Tetragonal Na2MgGeTe4 from first principles

This crystal was modelled from K2MgSnTe4 (I-42m; itself a constructed crystal) by replacing Sn by Ge, then replacing K by Na.

Method
Our DFT code relaxed the cell in r2SCAN, with our DFT code's soft PAW datasets, plane waves to 500 eV, Gaussian smearing of 0.1 eV. That geometry also served for the hybrid HSE06 (VASP). A copy was also relaxed with PBEsol (our DFT code).

Computing times, on virtual CPUs of a shared AMD EPYC server
Method | k-points | One run
r2SCAN (our DFT code) | 6×6×6 | 2.7 min on 1 CPU
PBEsol (our DFT code) | 6×6×6 | 90 s on 1 CPU
SCAN (VASP) | 6×6×6 | not given
TM (VASP) | 6×6×6 | not given
HSE06 (VASP) | 4×4×4 | not given
HISS (our DFT code) | 6×6×6 | 3.1 min on 8 CPUs
One run is the wall time to compute the 8-atom cell from scratch, at fixed geometry with those k-points, plus any analysis of its bands, orbitals and charges, which differs between methods.

Spin-orbit coupling is left out of the properties listed below, though the crystal holds Te.

Structure
data_Na2MgGeTe4
_symmetry_space_group_name_H-M 'I-42m'
_symmetry_Int_Tables_number 121
_cell_length_a 8.253
_cell_length_b 8.253
_cell_length_c 7.071
_cell_angle_alpha 90
_cell_angle_beta 90
_cell_angle_gamma 90
loop_
_atom_site_label
_atom_site_fract_x
_atom_site_fract_y
_atom_site_fract_z
Mg1 0 0 0
Na1 0 0.5 0
Ge1 0 0 0.5
Te1 0.3234 0.3234 0.2258

Mg has 4 Te at 2.83 Å; Ge has 4 Te at 2.61 Å.

Properties
Property | Method and value
Band gap (eV) | r2SCAN gives 0.57, HSE06 gives 0.97, PBEsol gives 0.05
Formation energy (eV/atom) | r2SCAN gives −0.728, PBEsol gives −0.581
Volume per atom (Å³) | r2SCAN gives 30.10, PBEsol gives 28.52
Bulk modulus (GPa) | PBEsol gives 24
Harmonic-mean electron mass (m_e) | r2SCAN gives 0.307
Harmonic-mean hole mass (m_e) | r2SCAN gives 0.70

In r2SCAN the gap is direct; the valence edge is mainly Te p; the conduction edge is mainly Te p and Ge s. The hybrid HISS in our DFT code disagrees on the band gap, giving 1.28 eV.

Stability
At 0 K, r2SCAN finds no imaginary vibration at the zone centre.